Relaxed structures: R-3c Ni3C(01-12) on Pm-3m ZrRu(110)

2 cells of Ni3C(01-12) on 3 of ZrRu(110), with [2-1-10] along [1-10]; the film is strained by +1.2% and −2.5% in the plane and +0.7% along its normal. The learned potential PET-MAD placed the film on the substrate, for up to three pairs of terminations. DFT then relaxed up to 6 Å on each side of the interface, with the rest of the substrate held and the rest of the film rigid, and the same atoms of each slab alone.

The interface (16 C, 48 Ni, 15 Ru and 15 Zr atoms), relaxed in r2SCAN+rVV10:
94
Lattice="0 4.602 0 -9.7623 0 0 0 0 38.4" pbc="T T F"
Zr -9.756 0 7.59
Zr -6.502 0 7.59
Zr -3.248 0 7.59
Ru -8.128 2.298 7.839
Ru -4.874 2.298 7.839
Ru -1.62 2.298 7.839
Zr -9.757 2.301 9.906
Zr -6.502 2.301 9.906
Zr -3.248 2.301 9.906
Ru -8.136 4.6 9.926
Ru -4.882 4.6 9.926
Ru -1.628 4.6 9.926
Zr -6.508 0 12.245
Zr -3.254 0 12.245
Zr 0 0 12.245
Ru -8.135 2.301 12.245
Ru -4.881 2.301 12.245
Ru -1.627 2.301 12.245
Ru -8.14 0.008 14.518
Ru -4.884 0.025 14.508
Zr -6.519 2.328 14.489
Ru -1.628 4.576 14.54
Zr -3.248 2.303 14.55
Zr -0.006 2.286 14.566
Ru -4.976 2.358 16.613
Ru -1.609 2.213 16.698
Ru -8.073 2.323 16.679
Zr -6.511 0.113 16.892
Zr -3.256 0.044 16.998
Zr -0.002 4.55 17.028
Ni -9.391 2.128 18.702
Ni -4.038 2.381 18.743
Ni -6.559 2.846 18.705
Ni -1.834 3.26 18.825
Ni -4.813 0.065 19.587
Ni -7.303 0.68 19.637
Ni -2.28 0.882 19.68
Ni -9.654 4.517 19.848
C -8.831 1.524 20.331
C -3.895 1.526 20.347
C -6.337 3.807 20.264
C -1.51 3.927 20.468
Ni -7.922 3.043 20.906
Ni -5.481 2.291 20.956
Ni -0.622 2.338 21.02
Ni -3.076 3.102 21.019
Ni -6.116 0.017 21.958
Ni -8.536 0.766 22.024
Ni -3.691 0.759 22.022
Ni -1.258 0.12 22.089
Ni -6.769 2.307 23.118
Ni -9.209 3.124 23.124
Ni -4.345 3.12 23.145
Ni -1.902 2.335 23.156
C -8.361 1.57 23.704
C -3.492 1.565 23.708
C -5.938 3.88 23.686
C -1.032 3.873 23.729
Ni -7.515 0.022 24.3
Ni -2.634 0.022 24.3
Ni -5.07 0.817 24.301
Ni -0.189 0.817 24.301
Ni -8.148 2.357 25.394
Ni -3.267 2.357 25.394
Ni -5.717 3.088 25.393
Ni -0.836 3.088 25.393
Ni -8.78 0.02 26.476
Ni -3.899 0.02 26.476
Ni -6.34 0.819 26.475
Ni -1.458 0.819 26.475
C -7.928 1.576 27.067
C -3.046 1.576 27.067
C -5.487 3.865 27.067
C -0.606 3.865 27.067
Ni -9.52 2.312 27.666
Ni -4.639 2.312 27.666
Ni -7.079 3.128 27.668
Ni -2.198 3.128 27.668
Ni -5.246 0.024 28.732
Ni -0.364 0.024 28.732
Ni -7.689 0.814 28.731
Ni -2.807 0.814 28.731
Ni -5.9 2.337 29.908
Ni -1.019 2.337 29.908
Ni -8.342 3.1 29.908
Ni -3.461 3.1 29.908
C -7.465 1.6 30.489
C -2.584 1.6 30.489
C -5.026 3.838 30.489
C -0.145 3.838 30.489
Ni -9.088 0.836 30.805
Ni -4.207 0.836 30.805
Ni -6.649 4.599 30.802
Ni -1.768 4.599 30.802

The strained slab of R-3c Ni3C(01-12) alone (16 C and 48 Ni atoms), relaxed in r2SCAN+rVV10:
64
Lattice="0 4.602 0 -9.7623 0 0 0 0 25.6" pbc="T T F"
Ni -9.021 2.481 6.798
Ni -4.14 2.481 6.798
Ni -6.581 2.966 6.798
Ni -1.699 2.965 6.797
Ni -9.675 0.033 7.763
Ni -4.793 0.032 7.763
Ni -7.234 0.813 7.763
Ni -2.353 0.812 7.763
C -8.821 1.578 8.308
C -3.94 1.578 8.309
C -6.38 3.869 8.309
C -1.499 3.868 8.308
Ni -5.51 2.332 8.994
Ni -0.629 2.332 8.994
Ni -7.951 3.115 8.994
Ni -3.069 3.115 8.994
Ni -6.143 0.051 10.027
Ni -1.262 0.051 10.027
Ni -8.584 0.794 10.027
Ni -3.704 0.794 10.027
Ni -6.779 2.313 11.144
Ni -1.898 2.313 11.144
Ni -9.22 3.133 11.145
Ni -4.339 3.133 11.145
C -8.376 1.569 11.705
C -3.495 1.569 11.706
C -5.937 3.879 11.705
C -1.056 3.879 11.705
Ni -7.522 0.024 12.302
Ni -2.64 0.024 12.302
Ni -5.077 0.819 12.303
Ni -0.196 0.819 12.303
Ni -8.154 2.358 13.395
Ni -3.273 2.358 13.395
Ni -5.723 3.09 13.395
Ni -0.842 3.09 13.395
Ni -8.787 0.022 14.477
Ni -3.906 0.022 14.477
Ni -6.346 0.821 14.477
Ni -1.465 0.821 14.477
C -7.934 1.577 15.069
C -3.053 1.577 15.069
C -5.494 3.867 15.069
C -0.613 3.867 15.069
Ni -9.527 2.314 15.668
Ni -4.646 2.314 15.668
Ni -7.086 3.13 15.67
Ni -2.205 3.13 15.67
Ni -5.252 0.025 16.734
Ni -0.371 0.025 16.734
Ni -7.695 0.816 16.733
Ni -2.814 0.816 16.733
Ni -5.907 2.338 17.91
Ni -1.026 2.338 17.91
Ni -8.349 3.101 17.91
Ni -3.467 3.101 17.91
C -7.472 1.601 18.491
C -2.591 1.601 18.491
C -5.032 3.84 18.491
C -0.151 3.84 18.491
Ni -9.095 0.838 18.806
Ni -4.214 0.838 18.806
Ni -6.656 4.601 18.804
Ni -1.775 4.601 18.804

The interface (16 C, 48 Ni, 15 Ru and 15 Zr atoms), relaxed in r2SCAN+rVV10:
94
Lattice="0 4.602 0 -9.7623 0 0 0 0 38.4" pbc="T T F"
Zr -9.756 0 7.569
Zr -6.502 0 7.569
Zr -3.248 0 7.569
Ru -8.128 2.298 7.817
Ru -4.874 2.298 7.817
Ru -1.62 2.298 7.817
Zr -9.757 2.301 9.885
Zr -6.502 2.301 9.885
Zr -3.248 2.301 9.885
Ru -8.136 4.6 9.904
Ru -4.882 4.6 9.904
Ru -1.628 4.6 9.904
Zr -6.508 0 12.223
Zr -3.254 0 12.223
Zr 0 0 12.223
Ru -8.135 2.301 12.223
Ru -4.881 2.301 12.223
Ru -1.627 2.301 12.223
Zr -9.758 2.319 14.441
Ru -8.117 0.004 14.511
Ru -1.626 0.011 14.486
Zr -3.261 2.288 14.523
Ru -4.889 4.569 14.54
Zr -6.501 2.288 14.569
Ru -1.55 2.369 16.618
Ru -4.785 2.159 16.74
Ru -8.245 2.29 16.661
Zr -0.031 0.06 16.815
Zr -3.21 4.548 16.95
Zr -6.516 4.551 17.091
C -8.683 1.306 18.532
C -4.132 1.393 18.602
C -1.535 3.839 18.606
Ni -9.645 2.91 18.806
Ni -2.466 2.238 18.901
Ni -7.114 2.288 18.86
Ni -4.755 3.154 18.997
C -6.354 3.922 19.38
Ni -0.568 0.656 19.47
Ni -2.972 0.038 19.647
Ni -8 0 19.693
Ni -5.39 0.815 19.837
Ni -1.229 3.105 20.829
Ni -8.582 2.232 20.89
Ni -3.659 2.296 20.968
Ni -6.161 2.994 20.993
Ni -1.811 0.782 21.871
Ni -9.159 4.548 21.929
Ni -4.262 4.556 21.939
Ni -6.728 0.728 21.984
C -8.319 1.504 22.541
C -0.988 3.824 22.51
C -3.388 1.491 22.563
C -5.843 3.8 22.602
Ni -0.127 2.279 23.145
Ni -4.99 2.239 23.174
Ni -7.451 3.042 23.18
Ni -2.538 3.051 23.165
Ni -8.067 0.718 24.232
Ni -3.186 0.718 24.232
Ni -5.617 4.589 24.232
Ni -0.736 4.589 24.232
Ni -6.266 2.256 25.326
Ni -1.385 2.256 25.326
Ni -8.702 3.054 25.328
Ni -3.821 3.054 25.328
C -7.852 1.504 25.918
C -2.971 1.504 25.918
C -5.412 3.804 25.92
C -0.531 3.804 25.92
Ni -9.447 0.762 26.486
Ni -4.566 0.762 26.486
Ni -7.006 4.547 26.487
Ni -2.125 4.547 26.487
Ni -7.631 2.276 27.595
Ni -2.75 2.276 27.595
Ni -5.191 3.029 27.594
Ni -0.31 3.029 27.594
Ni -5.834 0.76 28.637
Ni -0.953 0.76 28.637
Ni -8.275 4.543 28.636
Ni -3.394 4.543 28.636
C -7.418 1.492 29.313
C -2.537 1.492 29.313
C -4.977 3.811 29.312
C -0.096 3.811 29.312
Ni -9.013 2.245 29.86
Ni -4.132 2.245 29.86
Ni -6.573 3.058 29.857
Ni -1.692 3.058 29.857
Ni -9.621 0.09 30.835
Ni -4.74 0.09 30.835
Ni -7.182 0.609 30.836
Ni -2.301 0.609 30.836

The strained slab of R-3c Ni3C(01-12) alone (16 C and 48 Ni atoms), relaxed in r2SCAN+rVV10:
64
Lattice="0 4.602 0 -9.7623 0 0 0 0 25.6" pbc="T T F"
Ni -7.137 2.222 6.805
Ni -2.255 2.222 6.805
Ni -9.577 3.064 6.805
Ni -4.696 3.064 6.805
C -8.766 1.468 7.104
C -3.885 1.468 7.104
C -6.325 3.817 7.104
C -1.444 3.817 7.104
Ni -5.449 0.723 7.667
Ni -0.568 0.723 7.667
Ni -7.89 4.563 7.667
Ni -3.009 4.563 7.666
Ni -8.531 2.247 8.87
Ni -3.65 2.247 8.87
Ni -6.09 3.039 8.87
Ni -1.209 3.039 8.87
Ni -6.69 0.749 9.918
Ni -1.809 0.749 9.918
Ni -9.131 4.538 9.916
Ni -4.25 4.538 9.916
C -8.282 1.487 10.528
C -3.401 1.487 10.528
C -5.841 3.799 10.528
C -0.96 3.799 10.528
Ni -4.984 2.248 11.133
Ni -0.103 2.248 11.133
Ni -7.425 3.038 11.133
Ni -2.543 3.038 11.133
Ni -8.062 0.706 12.204
Ni -3.181 0.706 12.204
Ni -5.612 4.577 12.204
Ni -0.731 4.577 12.204
Ni -6.261 2.244 13.299
Ni -1.38 2.244 13.299
Ni -8.697 3.042 13.3
Ni -3.816 3.042 13.3
C -7.848 1.492 13.89
C -2.966 1.492 13.89
C -5.408 3.792 13.892
C -0.526 3.792 13.892
Ni -9.442 0.75 14.459
Ni -4.561 0.75 14.459
Ni -7.001 4.535 14.46
Ni -2.12 4.535 14.46
Ni -7.626 2.264 15.568
Ni -2.745 2.264 15.568
Ni -5.186 3.017 15.566
Ni -0.305 3.017 15.566
Ni -5.829 0.749 16.61
Ni -0.948 0.749 16.61
Ni -8.271 4.531 16.609
Ni -3.389 4.531 16.609
C -7.413 1.48 17.286
C -2.532 1.48 17.286
C -4.972 3.799 17.285
C -0.091 3.799 17.285
Ni -9.008 2.233 17.833
Ni -4.127 2.233 17.833
Ni -6.568 3.046 17.829
Ni -1.687 3.046 17.829
Ni -9.617 0.078 18.808
Ni -4.735 0.078 18.808
Ni -7.177 0.597 18.808
Ni -2.296 0.597 18.808
